Relaxed surfaces of AlTi7N8 (Fm-3m)

Miller indices refer to the conventional cell with roughly a = 8.5 Å. A slab's termination, or an adsorbate's site, needn't be the most stable one. Unless it was free, the lattice is the bulk crystal's, which may come from another functional.

A (100) slab with N20Ti18 beyond the crystal's formula (AlN28Ti25), relaxed in r2SCAN:
54
Lattice="5.9588 0 0 0 5.9588 0 0 0 27.4722" pbc="T T F"
N 2.979 2.979 7.247
N 0 0 7.405
N 2.979 0 7.416
N 0 2.979 7.416
Ti 1.516 1.516 7.569
Ti 4.443 1.516 7.569
Ti 1.516 4.443 7.569
Ti 4.443 4.443 7.569
N 1.468 1.468 9.495
N 4.491 1.468 9.495
N 1.468 4.491 9.495
N 4.491 4.491 9.495
Ti 0 0 9.568
Ti 2.979 0 9.561
Ti 0 2.979 9.561
Ti 1.513 1.513 11.549
Ti 4.446 1.513 11.549
Ti 1.513 4.446 11.549
Ti 4.446 4.446 11.549
N 0 0 11.707
N 2.979 0 11.653
N 0 2.979 11.653
N 2.979 2.979 11.698
Al 0 0 13.736
Ti 2.979 0 13.736
N 1.454 1.454 13.736
N 4.505 1.454 13.736
Ti 0 2.979 13.736
Ti 2.979 2.979 13.736
N 1.454 4.505 13.736
N 4.505 4.505 13.736
N 0 0 15.765
N 2.979 0 15.819
N 0 2.979 15.819
N 2.979 2.979 15.774
Ti 1.513 1.513 15.924
Ti 4.446 1.513 15.924
Ti 1.513 4.446 15.924
Ti 4.446 4.446 15.924
Ti 0 0 17.904
Ti 2.979 0 17.911
Ti 0 2.979 17.911
N 1.468 1.468 17.978
N 4.491 1.468 17.978
N 1.468 4.491 17.978
N 4.491 4.491 17.978
Ti 1.516 1.516 19.903
Ti 4.443 1.516 19.903
Ti 1.516 4.443 19.903
Ti 4.443 4.443 19.903
N 0 0 20.068
N 2.979 0 20.056
N 0 2.979 20.056
N 2.979 2.979 20.225

A (100) slab with N24Ti22 beyond the crystal's formula (Al2N40Ti36), relaxed in r2SCAN:
78
Lattice="8.427 0 0 0 8.427 0 0 0 23.2587" pbc="T T F"
N 0 4.214 7.225
N 0 0 7.357
N 2.108 2.099 7.377
N 6.319 2.099 7.377
N 4.214 4.214 7.38
N 2.108 6.328 7.377
N 6.319 6.328 7.377
Ti 2.064 0 7.54
N 4.214 0 7.508
Ti 6.363 0 7.54
Ti 0 2.182 7.538
Ti 0 6.245 7.538
Ti 4.214 2.147 7.557
Ti 2.061 4.214 7.553
Ti 6.366 4.214 7.553
Ti 4.214 6.28 7.557
Ti 0 0 9.499
N 2.156 0 9.519
Al 4.214 0 9.547
N 6.271 0 9.519
N 0 2.064 9.508
N 4.214 2.052 9.532
Ti 2.056 2.18 9.521
Ti 6.371 2.18 9.521
N 2.128 4.214 9.534
N 6.299 4.214 9.534
Ti 2.056 6.247 9.521
Ti 6.371 6.247 9.521
N 0 6.363 9.508
N 4.214 6.376 9.532
Ti 4.214 4.214 9.565
N 0 0 11.571
N 4.214 0 11.556
Ti 0 2.107 11.629
N 2.099 2.107 11.629
Ti 4.214 2.107 11.629
N 6.328 2.107 11.629
Ti 2.022 4.214 11.593
Ti 6.405 4.214 11.593
Ti 0 6.32 11.629
N 2.099 6.32 11.629
Ti 4.214 6.32 11.629
N 6.328 6.32 11.629
Ti 2.022 0 11.666
Ti 6.405 0 11.666
N 0 4.214 11.688
N 4.214 4.214 11.703
N 2.128 0 13.725
Ti 4.214 0 13.693
N 6.299 0 13.725
Ti 2.056 2.034 13.738
Ti 6.371 2.034 13.738
N 4.214 2.162 13.727
N 2.156 4.214 13.74
Al 4.214 4.214 13.712
N 6.271 4.214 13.74
N 4.214 6.265 13.727
Ti 2.056 6.394 13.738
Ti 6.371 6.394 13.738
N 0 2.15 13.751
Ti 0 4.214 13.76
N 0 6.277 13.751
Ti 2.061 0 15.706
Ti 6.366 0 15.706
Ti 0 2.031 15.721
Ti 4.214 2.067 15.701
Ti 2.064 4.214 15.719
Ti 6.363 4.214 15.719
Ti 0 6.396 15.721
Ti 4.214 6.36 15.701
N 4.214 4.214 15.751
N 4.214 0 15.878
N 2.108 2.115 15.882
N 6.319 2.115 15.882
N 0 4.214 15.902
N 2.108 6.312 15.882
N 6.319 6.312 15.882
N 0 0 16.034

A (100) slab with N4Ti4 beyond the crystal's formula (Al2N20Ti18), relaxed in r2SCAN:
40
Lattice="5.9588 0 0 0 5.9588 0 0 0 23.2587" pbc="T T F"
N 0 0 7.341
N 2.979 0 7.338
N 0 2.979 7.338
Ti 1.471 1.471 7.534
Ti 4.488 1.471 7.534
N 2.979 2.979 7.491
Ti 1.471 4.488 7.534
Ti 4.488 4.488 7.534
Ti 0 0 9.526
Ti 2.979 0 9.513
N 1.536 1.536 9.526
N 4.422 1.536 9.526
Ti 0 2.979 9.513
Al 2.979 2.979 9.525
N 1.536 4.422 9.526
N 4.422 4.422 9.526
N 2.979 0 11.629
Ti 1.49 1.49 11.629
Ti 4.469 1.49 11.629
N 0 2.979 11.629
N 2.979 2.979 11.551
Ti 1.49 4.469 11.629
Ti 4.469 4.469 11.629
N 0 0 11.708
Al 0 0 13.734
Ti 2.979 0 13.746
N 1.443 1.443 13.733
N 4.516 1.443 13.733
Ti 0 2.979 13.746
Ti 2.979 2.979 13.733
N 1.443 4.516 13.733
N 4.516 4.516 13.733
Ti 1.509 1.509 15.725
Ti 4.45 1.509 15.725
Ti 1.509 4.45 15.725
Ti 4.45 4.45 15.725
N 0 0 15.767
N 2.979 0 15.921
N 0 2.979 15.921
N 2.979 2.979 15.918
